Relaxed structures: amorphous Er0.6Sr0.4O1.3 on GaN

The learned potential PET-MAD made the insulator by melting and quenching. DFT then relaxed each cell, the stacks only partly.

A periodic stack with two interfaces, and hydrogen caps where the channel is cut (Er28Ga120H18N120O70Sr19), relaxed in r2SCAN:
375
Lattice="9.5674 5.5237 0 -9.5674 5.5237 0 0 0 48.92" pbc="T T T"
Ga 9.523 5.515 0.325
Ga 1.613 8.255 0.417
N -0.04 1.833 0.639
N 1.605 4.511 0.592
N -4.759 4.57 0.638
N -1.582 4.597 0.601
N 4.787 4.582 0.636
N -6.362 7.324 0.615
N -3.196 7.342 0.57
N 0.018 7.299 0.635
N 6.39 7.356 0.614
N -1.622 10.088 0.645
N 3.201 7.33 0.687
N 1.584 10.125 0.666
Ga -1.599 4.602 2.541
Ga 1.595 4.59 2.545
Ga -3.206 7.354 2.533
Ga -3.179 1.843 2.555
Ga 3.197 1.848 2.557
Ga -0.009 1.875 2.602
Ga -4.767 4.6 2.568
Ga 4.784 4.594 2.565
Ga 7.944 4.59 2.615
Ga -0.025 7.337 2.619
Ga 3.222 7.345 2.638
Ga -7.959 4.621 2.672
N 0 0 3.237
N -4.784 2.762 3.237
N -1.595 2.762 3.237
N 1.595 2.762 3.237
N 4.784 2.762 3.237
N -6.378 5.524 3.237
N -3.189 5.524 3.237
N 0 5.524 3.237
N 3.189 5.524 3.237
N 6.378 5.524 3.237
N -1.595 8.286 3.237
N 1.595 8.286 3.237
Ga 0 0 5.194
Ga -4.784 2.762 5.194
Ga -1.595 2.762 5.194
Ga 1.595 2.762 5.194
Ga 4.784 2.762 5.194
Ga -6.378 5.524 5.194
Ga -3.189 5.524 5.194
Ga 0 5.524 5.194
Ga 3.189 5.524 5.194
Ga 6.378 5.524 5.194
Ga -1.595 8.286 5.194
Ga 1.595 8.286 5.194
N -3.189 1.841 5.835
N 0 1.841 5.835
N 3.189 1.841 5.835
N -7.973 4.603 5.835
N -4.784 4.603 5.835
N -1.595 4.603 5.835
N 1.595 4.603 5.835
N 4.784 4.603 5.835
N 7.973 4.603 5.835
N -3.189 7.365 5.835
N 0 7.365 5.835
N 3.189 7.365 5.835
Ga -3.189 1.841 7.792
Ga 0 1.841 7.792
Ga 3.189 1.841 7.792
Ga -7.973 4.603 7.792
Ga -4.784 4.603 7.792
Ga -1.595 4.603 7.792
Ga 1.595 4.603 7.792
Ga 4.784 4.603 7.792
Ga 7.973 4.603 7.792
Ga -3.189 7.365 7.792
Ga 0 7.365 7.792
Ga 3.189 7.365 7.792
N 0 0 8.432
N -4.784 2.762 8.432
N -1.595 2.762 8.432
N 1.595 2.762 8.432
N 4.784 2.762 8.432
N -6.378 5.524 8.432
N -3.189 5.524 8.432
N 0 5.524 8.432
N 3.189 5.524 8.432
N 6.378 5.524 8.432
N -1.595 8.286 8.432
N 1.595 8.286 8.432
Ga 0 0 10.389
Ga -4.784 2.762 10.389
Ga -1.595 2.762 10.389
Ga 1.595 2.762 10.389
Ga 4.784 2.762 10.389
Ga -6.378 5.524 10.389
Ga -3.189 5.524 10.389
Ga 0 5.524 10.389
Ga 3.189 5.524 10.389
Ga 6.378 5.524 10.389
Ga -1.595 8.286 10.389
Ga 1.595 8.286 10.389
N -3.189 1.841 11.029
N 0 1.841 11.029
N 3.189 1.841 11.029
N -7.973 4.603 11.029
N -4.784 4.603 11.029
N -1.595 4.603 11.029
N 1.595 4.603 11.029
N 4.784 4.603 11.029
N 7.973 4.603 11.029
N -3.189 7.365 11.029
N 0 7.365 11.029
N 3.189 7.365 11.029
H -3.189 1.841 12.049
H 0 1.841 12.049
H 3.189 1.841 12.049
H -7.973 4.603 12.049
H -1.595 4.603 12.049
H 4.784 4.603 12.049
H -3.189 7.365 12.049
H 0 7.365 12.049
H 3.189 7.365 12.049
H -3.189 1.841 16.009
H 0 1.841 16.009
H 3.189 1.841 16.009
H -7.973 4.603 16.009
H -1.595 4.603 16.009
H 4.784 4.603 16.009
H -3.189 7.365 16.009
H 0 7.365 16.009
H 3.189 7.365 16.009
N -3.189 1.841 17.029
N 0 1.841 17.029
N 3.189 1.841 17.029
N -7.973 4.603 17.029
N -4.784 4.603 17.029
N -1.595 4.603 17.029
N 1.595 4.603 17.029
N 4.784 4.603 17.029
N 7.973 4.603 17.029
N -3.189 7.365 17.029
N 0 7.365 17.029
N 3.189 7.365 17.029
Ga 0 0 17.669
Ga -4.784 2.762 17.669
Ga -1.595 2.762 17.669
Ga 1.595 2.762 17.669
Ga 4.784 2.762 17.669
Ga -6.378 5.524 17.669
Ga -3.189 5.524 17.669
Ga 0 5.524 17.669
Ga 3.189 5.524 17.669
Ga 6.378 5.524 17.669
Ga -1.595 8.286 17.669
Ga 1.595 8.286 17.669
N 0 0 19.626
N -4.784 2.762 19.626
N -1.595 2.762 19.626
N 1.595 2.762 19.626
N 4.784 2.762 19.626
N -6.378 5.524 19.626
N -3.189 5.524 19.626
N 0 5.524 19.626
N 3.189 5.524 19.626
N 6.378 5.524 19.626
N -1.595 8.286 19.626
N 1.595 8.286 19.626
Ga -3.189 1.841 20.266
Ga 0 1.841 20.266
Ga 3.189 1.841 20.266
Ga -7.973 4.603 20.266
Ga -4.784 4.603 20.266
Ga -1.595 4.603 20.266
Ga 1.595 4.603 20.266
Ga 4.784 4.603 20.266
Ga 7.973 4.603 20.266
Ga -3.189 7.365 20.266
Ga 0 7.365 20.266
Ga 3.189 7.365 20.266
N -3.189 1.841 22.223
N 0 1.841 22.223
N 3.189 1.841 22.223
N -7.973 4.603 22.223
N -4.784 4.603 22.223
N -1.595 4.603 22.223
N 1.595 4.603 22.223
N 4.784 4.603 22.223
N 7.973 4.603 22.223
N -3.189 7.365 22.223
N 0 7.365 22.223
N 3.189 7.365 22.223
Ga 0 0 22.863
Ga -4.784 2.762 22.863
Ga -1.595 2.762 22.863
Ga 1.595 2.762 22.863
Ga 4.784 2.762 22.863
Ga -6.378 5.524 22.863
Ga -3.189 5.524 22.863
Ga 0 5.524 22.863
Ga 3.189 5.524 22.863
Ga 6.378 5.524 22.863
Ga -1.595 8.286 22.863
Ga 1.595 8.286 22.863
N 0 0 24.82
N -4.784 2.762 24.82
N -1.595 2.762 24.82
N 1.595 2.762 24.82
N 4.784 2.762 24.82
N -6.378 5.524 24.82
N -3.189 5.524 24.82
N 0 5.524 24.82
N 3.189 5.524 24.82
N 6.378 5.524 24.82
N -1.595 8.286 24.82
N 1.595 8.286 24.82
Ga -3.156 1.824 25.439
Ga -4.78 4.636 25.424
Ga 1.582 4.626 25.45
Ga 3.154 7.355 25.445
Ga -0.011 1.824 25.454
Ga -1.591 4.616 25.503
Ga 4.805 4.598 25.511
Ga 7.97 4.616 25.48
Ga -6.358 7.362 25.451
Ga -3.195 7.361 25.49
Ga -0.011 7.396 25.536
Ga 1.592 10.125 25.528
N 0.013 1.835 27.419
N -3.143 1.887 27.397
N 3.195 1.866 27.401
N -4.787 4.617 27.374
N -1.567 4.66 27.448
N 1.56 4.654 27.432
N 7.953 4.706 27.388
N -3.242 7.329 27.416
N 3.161 7.354 27.44
N -7.957 4.617 27.487
N 4.831 4.617 27.459
N -0.045 7.499 27.509
Ga -4.78 2.762 27.608
Ga 1.599 2.788 27.75
Ga -1.545 2.822 28.101
Ga -3.197 5.511 28.129
Ga 3.216 5.487 28.057
Ga -6.358 5.554 28.118
Ga -1.763 8.417 28.095
Ga -0.015 11.032 28.144
Ga 6.406 5.576 28.212
Ga -0.024 5.651 28.151
Ga -4.769 8.291 28.172
Ga 1.601 8.331 28.259
O -2.542 8.915 29.688
O -1.319 2.819 29.883
O -3.307 5.291 29.943
O 3.21 5.317 29.866
O -6.089 5.551 29.887
O 4.437 2.72 29.953
O 0.093 5.967 29.956
O 6.18 6.174 29.976
O -0.156 10.922 29.964
O 1.892 8.266 30.103
Sr -4.622 2.978 31.016
Er 4.978 4.558 30.983
Er 1.915 6.316 31.147
Er -1.49 1.118 31.199
Er -4.547 6.546 31.216
Sr -1.398 4.735 31.291
Sr -1.024 8.37 31.307
Sr -7.8 5.09 31.366
O 3.883 6.404 32.334
O -2.65 2.712 32.517
O -5.355 4.859 32.513
O -2.615 6.751 32.507
O 0.23 1.304 32.691
O 4.42 3.482 32.755
O 0.89 5.054 32.807
O 7.315 5.126 32.797
O 0.587 8.956 33.087
Er 0.025 3.132 34.003
Er 3.158 4.879 33.95
Er 6.245 6.76 34.065
Sr 2.893 8.929 34.138
Er -0.343 10.734 34.139
Sr -3.399 4.855 34.157
Sr -3.331 8.599 34.287
Sr 0.174 6.739 34.54
O -1.371 1.618 35.013
O 1.807 3.43 35.094
O 2.486 6.734 35.054
O -4.433 2.795 35.185
O 4.933 5.245 35.24
O -1.221 4.511 35.374
O -8.096 4.877 35.622
O -1.472 9.638 35.688
O -3.59 6.586 35.867
Er 4.085 6.853 36.586
Sr -6 6.188 36.789
Er -1.911 2.689 36.912
O 0.034 7.444 36.947
Er 0.132 9.535 37.019
Er 1.64 3.699 37.213
Er -1.863 6.103 37.156
O 6.12 6.804 37.601
Sr 5.588 4.07 37.807
O 2.913 5.437 37.815
O 3.422 2.722 37.899
O -0.106 2.258 38.024
O 0.117 4.985 38.059
O -2.578 4.386 38.321
Er 1.304 6.716 38.563
O -2.682 7.505 38.668
O 3.04 8.151 38.655
O -6.267 5.668 39.112
O 0.229 9.564 39.25
Sr 5.332 7.574 39.719
Sr -0.781 0.78 39.841
Er -0.863 4.365 39.922
Sr -4.015 5.731 39.888
O 6.837 4.769 40.083
Er -1.432 8.402 40.12
Sr 2.856 2.292 40.172
O -0.128 6.555 40.241
Er 2.347 9.626 40.161
O -2.009 2.655 40.75
O 0.86 3.633 41.234
O -5.245 4.138 41.603
O -2.21 5.24 41.644
O -7.983 5.981 41.592
O -4.684 7.242 41.762
O 1.758 8.2 41.896
O 5.207 6.912 42.029
Er 6.484 5.135 42.275
O -1.822 8.7 42.264
Sr 0.703 5.994 42.454
Er -2.92 3.324 42.581
Er 0.387 2.15 42.702
O 8.296 6.183 42.711
Er -5.96 5.919 42.895
Er -2.713 6.811 42.951
Er 3.57 8.01 43.045
Sr 0.269 9.777 43.082
O -1.089 3.337 43.956
O 2.091 1.817 44.072
O -4.058 5.647 44.149
O -0.933 6.516 44.335
O -6.682 4.399 44.386
O 5.852 4.861 44.448
O 2.733 6.47 44.393
O -4.153 2.66 44.482
Sr -1.754 1.203 45.291
O -0.041 10.505 45.388
Sr 2.56 3.791 45.697
Er -1.462 4.748 45.747
Er 4.593 6.434 45.72
Er -4.833 4.356 45.798
Er -7.81 5.953 45.754
Sr 0.683 7.5 45.874
Er -3.065 9.102 46.064
O -1.543 2.89 46.966
O 4.729 2.919 46.964
O -3.192 5.324 46.968
O 0.122 5.453 46.981
O 6.373 5.482 47.039
O 1.532 2.168 47.067
O -6.421 5.119 47.135
O 3.168 5.607 47.094
O 4.642 8.111 47.091
O -1.356 8.309 47.087
Ga 1.585 2.648 48.823
Ga -1.622 2.775 48.763
Ga 4.76 2.754 48.799
Ga 0.034 5.428 48.814
Ga -3.179 5.488 48.796
Ga -6.327 5.494 48.9
Ga 3.19 5.48 48.882
Ga 6.348 5.53 48.877
Ga -1.573 8.231 48.875
Ga 4.787 8.257 48.882

A periodic stack with two interfaces, and hydrogen caps where the channel is cut (Er28Ga120H18N120O70Sr19), relaxed in r2SCAN:
375
Lattice="9.5674 5.5237 0 -9.5674 5.5237 0 0 0 48.9943" pbc="T T T"
Ga 0.004 5.416 0
Ga 6.348 5.425 0.015
Ga -3.239 5.532 0.003
Ga 4.829 8.234 0.023
Ga -4.778 8.273 -0.002
Ga -6.398 5.48 0.439
N 0 1.861 0.61
N 1.625 4.545 0.619
N -1.654 4.589 0.634
N 4.716 4.583 0.643
N 0.089 7.31 0.575
N -3.127 7.388 0.588
N 3.201 7.375 0.638
N -1.577 10.073 0.613
N -4.786 4.566 0.704
N -6.358 7.34 0.675
N 6.396 7.281 0.662
N 1.517 10.159 0.658
Ga 0.011 7.356 2.549
Ga 0 1.844 2.555
Ga 3.188 1.869 2.633
Ga -1.6 4.598 2.579
Ga 1.606 4.596 2.562
Ga 4.769 4.609 2.577
Ga -3.173 7.376 2.558
Ga 3.188 7.361 2.573
Ga 6.387 7.35 2.59
Ga -1.593 10.118 2.561
Ga 1.553 10.117 2.625
Ga -4.761 4.586 2.654
N 0 0 3.237
N -4.784 2.762 3.237
N -1.595 2.762 3.237
N 1.595 2.762 3.237
N 4.784 2.762 3.237
N -6.378 5.524 3.237
N -3.189 5.524 3.237
N 0 5.524 3.237
N 3.189 5.524 3.237
N 6.378 5.524 3.237
N -1.595 8.286 3.237
N 1.595 8.286 3.237
Ga 0 0 5.194
Ga -4.784 2.762 5.194
Ga -1.595 2.762 5.194
Ga 1.595 2.762 5.194
Ga 4.784 2.762 5.194
Ga -6.378 5.524 5.194
Ga -3.189 5.524 5.194
Ga 0 5.524 5.194
Ga 3.189 5.524 5.194
Ga 6.378 5.524 5.194
Ga -1.595 8.286 5.194
Ga 1.595 8.286 5.194
N -3.189 1.841 5.835
N 0 1.841 5.835
N 3.189 1.841 5.835
N -7.973 4.603 5.835
N -4.784 4.603 5.835
N -1.595 4.603 5.835
N 1.595 4.603 5.835
N 4.784 4.603 5.835
N 7.973 4.603 5.835
N -3.189 7.365 5.835
N 0 7.365 5.835
N 3.189 7.365 5.835
Ga -3.189 1.841 7.792
Ga 0 1.841 7.792
Ga 3.189 1.841 7.792
Ga -7.973 4.603 7.792
Ga -4.784 4.603 7.792
Ga -1.595 4.603 7.792
Ga 1.595 4.603 7.792
Ga 4.784 4.603 7.792
Ga 7.973 4.603 7.792
Ga -3.189 7.365 7.792
Ga 0 7.365 7.792
Ga 3.189 7.365 7.792
N 0 0 8.432
N -4.784 2.762 8.432
N -1.595 2.762 8.432
N 1.595 2.762 8.432
N 4.784 2.762 8.432
N -6.378 5.524 8.432
N -3.189 5.524 8.432
N 0 5.524 8.432
N 3.189 5.524 8.432
N 6.378 5.524 8.432
N -1.595 8.286 8.432
N 1.595 8.286 8.432
Ga 0 0 10.389
Ga -4.784 2.762 10.389
Ga -1.595 2.762 10.389
Ga 1.595 2.762 10.389
Ga 4.784 2.762 10.389
Ga -6.378 5.524 10.389
Ga -3.189 5.524 10.389
Ga 0 5.524 10.389
Ga 3.189 5.524 10.389
Ga 6.378 5.524 10.389
Ga -1.595 8.286 10.389
Ga 1.595 8.286 10.389
N -3.189 1.841 11.029
N 0 1.841 11.029
N 3.189 1.841 11.029
N -7.973 4.603 11.029
N -4.784 4.603 11.029
N -1.595 4.603 11.029
N 1.595 4.603 11.029
N 4.784 4.603 11.029
N 7.973 4.603 11.029
N -3.189 7.365 11.029
N 0 7.365 11.029
N 3.189 7.365 11.029
H -3.189 1.841 12.049
H 0 1.841 12.049
H 3.189 1.841 12.049
H -7.973 4.603 12.049
H -1.595 4.603 12.049
H 4.784 4.603 12.049
H -3.189 7.365 12.049
H 0 7.365 12.049
H 3.189 7.365 12.049
H -3.189 1.841 16.009
H 0 1.841 16.009
H 3.189 1.841 16.009
H -7.973 4.603 16.009
H -1.595 4.603 16.009
H 4.784 4.603 16.009
H -3.189 7.365 16.009
H 0 7.365 16.009
H 3.189 7.365 16.009
N -3.189 1.841 17.029
N 0 1.841 17.029
N 3.189 1.841 17.029
N -7.973 4.603 17.029
N -4.784 4.603 17.029
N -1.595 4.603 17.029
N 1.595 4.603 17.029
N 4.784 4.603 17.029
N 7.973 4.603 17.029
N -3.189 7.365 17.029
N 0 7.365 17.029
N 3.189 7.365 17.029
Ga 0 0 17.669
Ga -4.784 2.762 17.669
Ga -1.595 2.762 17.669
Ga 1.595 2.762 17.669
Ga 4.784 2.762 17.669
Ga -6.378 5.524 17.669
Ga -3.189 5.524 17.669
Ga 0 5.524 17.669
Ga 3.189 5.524 17.669
Ga 6.378 5.524 17.669
Ga -1.595 8.286 17.669
Ga 1.595 8.286 17.669
N 0 0 19.626
N -4.784 2.762 19.626
N -1.595 2.762 19.626
N 1.595 2.762 19.626
N 4.784 2.762 19.626
N -6.378 5.524 19.626
N -3.189 5.524 19.626
N 0 5.524 19.626
N 3.189 5.524 19.626
N 6.378 5.524 19.626
N -1.595 8.286 19.626
N 1.595 8.286 19.626
Ga -3.189 1.841 20.266
Ga 0 1.841 20.266
Ga 3.189 1.841 20.266
Ga -7.973 4.603 20.266
Ga -4.784 4.603 20.266
Ga -1.595 4.603 20.266
Ga 1.595 4.603 20.266
Ga 4.784 4.603 20.266
Ga 7.973 4.603 20.266
Ga -3.189 7.365 20.266
Ga 0 7.365 20.266
Ga 3.189 7.365 20.266
N -3.189 1.841 22.223
N 0 1.841 22.223
N 3.189 1.841 22.223
N -7.973 4.603 22.223
N -4.784 4.603 22.223
N -1.595 4.603 22.223
N 1.595 4.603 22.223
N 4.784 4.603 22.223
N 7.973 4.603 22.223
N -3.189 7.365 22.223
N 0 7.365 22.223
N 3.189 7.365 22.223
Ga 0 0 22.863
Ga -4.784 2.762 22.863
Ga -1.595 2.762 22.863
Ga 1.595 2.762 22.863
Ga 4.784 2.762 22.863
Ga -6.378 5.524 22.863
Ga -3.189 5.524 22.863
Ga 0 5.524 22.863
Ga 3.189 5.524 22.863
Ga 6.378 5.524 22.863
Ga -1.595 8.286 22.863
Ga 1.595 8.286 22.863
N 0 0 24.82
N -4.784 2.762 24.82
N -1.595 2.762 24.82
N 1.595 2.762 24.82
N 4.784 2.762 24.82
N -6.378 5.524 24.82
N -3.189 5.524 24.82
N 0 5.524 24.82
N 3.189 5.524 24.82
N 6.378 5.524 24.82
N -1.595 8.286 24.82
N 1.595 8.286 24.82
Ga -3.181 1.839 25.448
Ga -0.039 1.825 25.441
Ga 1.596 4.635 25.438
Ga 3.213 7.359 25.425
Ga -7.976 4.639 25.466
Ga -4.774 4.616 25.498
Ga -1.609 4.61 25.484
Ga 4.788 4.603 25.492
Ga 7.972 4.604 25.509
Ga -6.341 7.348 25.453
Ga -3.187 7.368 25.531
Ga -0.025 7.357 25.453
N -3.159 1.863 27.345
N -0.036 1.846 27.412
N 1.606 4.622 27.421
N 4.764 4.632 27.42
N 7.99 4.632 27.449
N -4.774 4.651 27.441
N -1.617 4.655 27.405
N -6.364 7.348 27.439
N 0.009 7.365 27.431
N 3.216 7.394 27.389
N -7.984 4.651 27.459
N -3.183 7.408 27.489
Ga 1.584 2.744 27.603
Ga 1.609 8.311 27.695
Ga -4.716 2.789 27.988
Ga -1.635 2.83 28.082
Ga -0.033 5.511 28.119
Ga 3.209 5.566 28.112
Ga 6.37 5.56 28.066
Ga -0.024 0.022 28.216
Ga 4.775 2.82 28.181
Ga -6.363 5.519 28.202
Ga -3.18 5.562 28.172
Ga -1.571 8.34 28.17
O -4.57 2.738 29.788
O 6.29 5.764 29.846
O -1.616 2.947 29.878
O 0.042 5.362 29.902
O 3.044 5.761 29.921
O 0.006 0.224 30.024
O 4.636 2.837 29.976
O -6.384 5.354 30.005
O -3.2 5.59 30.044
O -1.4 8.295 29.973
Sr 1.964 3.781 30.74
Er -1.678 1.155 31.024
Er -3.149 7.59 30.996
Er -4.854 4.313 31.112
Er 4.634 6.616 31.076
Sr 0.655 7.212 31.348
Er -1.364 4.611 31.492
Sr -7.932 5.501 31.867
O 3.54 8.265 32.107
O -0.91 2.647 32.408
O -1.544 6.756 32.417
O 2.039 2.242 32.507
O 0.749 5.068 32.481
O 6.268 6.197 32.539
O -3.396 4.449 32.727
O -3.905 7.929 33.057
O 0.61 9.657 33.717
Er 0.645 3.31 33.801
Er 3.727 2.205 33.942
Sr -1.622 9.015 33.852
O -6.468 5.72 34.028
Er -2.854 5.991 34.192
Sr -2.434 2.444 34.328
Sr 4.978 5.122 34.367
Sr -5.672 3.466 34.571
O 2.643 4.04 34.648
O -1.161 4.619 34.693
Sr 0.627 6.139 35.099
O -0.022 1.703 35.2
Er -8.205 5.512 35.215
O 5.044 7.133 35.333
O 6.922 4.489 35.676
O -1.61 7.202 35.801
O -3.83 5.021 35.908
O -4.947 7.639 35.937
O -7.181 4.153 36.503
Sr 2.887 3.636 37.02
Er -1.825 4.981 36.993
Er -3.228 8.45 36.997
O 0.485 4.683 37.087
Er -5.537 5.709 37.248
Sr 6.305 6.375 37.221
O 2.032 1.325 37.303
Er -0.053 2.119 37.427
O -2.057 2.942 37.45
Sr 0.162 9.139 37.704
O 4.961 4.488 37.758
O 8.822 5.815 38.313
O -4.938 4.477 38.874
O -2.151 8.83 38.932
O -4.985 7.359 38.98
O -1.722 5.496 39.12
O 0.852 7.39 39.089
Er 0.676 5.112 39.339
O 0.05 3.026 39.423
Sr 3.608 7.9 39.49
O 5.975 6.838 39.578
Er 4.798 3.874 39.749
Er -2.191 3.052 39.788
O 2.702 4.249 39.775
Sr 2.126 1.727 39.902
Er 7.655 5.322 40.129
Er -1.074 7.451 40.379
Er -4.274 5.757 40.514
O -1.467 1.546 41.312
O -3.312 3.965 41.424
O 0.091 5.803 41.385
O -6.2 5.927 41.424
O 5.86 4.665 41.524
O -0.917 9.455 41.566
O -2.787 7.1 41.716
O 3.45 7.609 41.832
Sr 5.737 7.171 42.408
Sr 2.023 5.962 42.686
Sr -1.516 4.756 42.835
Sr -6.577 4.157 42.94
Er -2.71 8.933 42.883
Sr -0.198 0.559 42.997
O 0.718 4.617 44.495
O -1.462 10.182 44.521
O -1.611 2.48 44.55
O -8.021 5.45 44.605
O -4.065 8.557 44.616
O 1.47 7.715 44.684
O -5.11 4.009 44.89
O 5.114 6.34 44.917
O -1.971 5.901 44.999
Er 0.1 6.289 45.641
Er 0.385 9.59 45.732
Er 7.316 6.259 45.832
Er -3.207 3.969 45.891
Er 3.493 7.745 45.872
Er 0.124 3.125 45.975
Er 4.531 4.516 45.983
Sr -6.249 6.218 46.005
Er -3.006 7.465 46.133
O -1.111 8.02 47.012
O 1.771 2.351 47.096
O -1.741 2.67 47.134
O 9.197 5.615 47.064
O 3.099 5.794 47.063
O -4.518 2.807 47.232
O -0.001 4.918 47.23
O 6.191 5.052 47.215
O -3.643 5.633 47.193
O -4.864 8.152 47.173
O 1.96 8.824 47.176
Ga -0.074 0.054 48.879
Ga 1.629 2.711 48.896
Ga 3.147 5.553 48.908
Ga -1.464 8.256 48.891
Ga 1.662 8.333 48.923
Ga -1.631 2.736 48.969
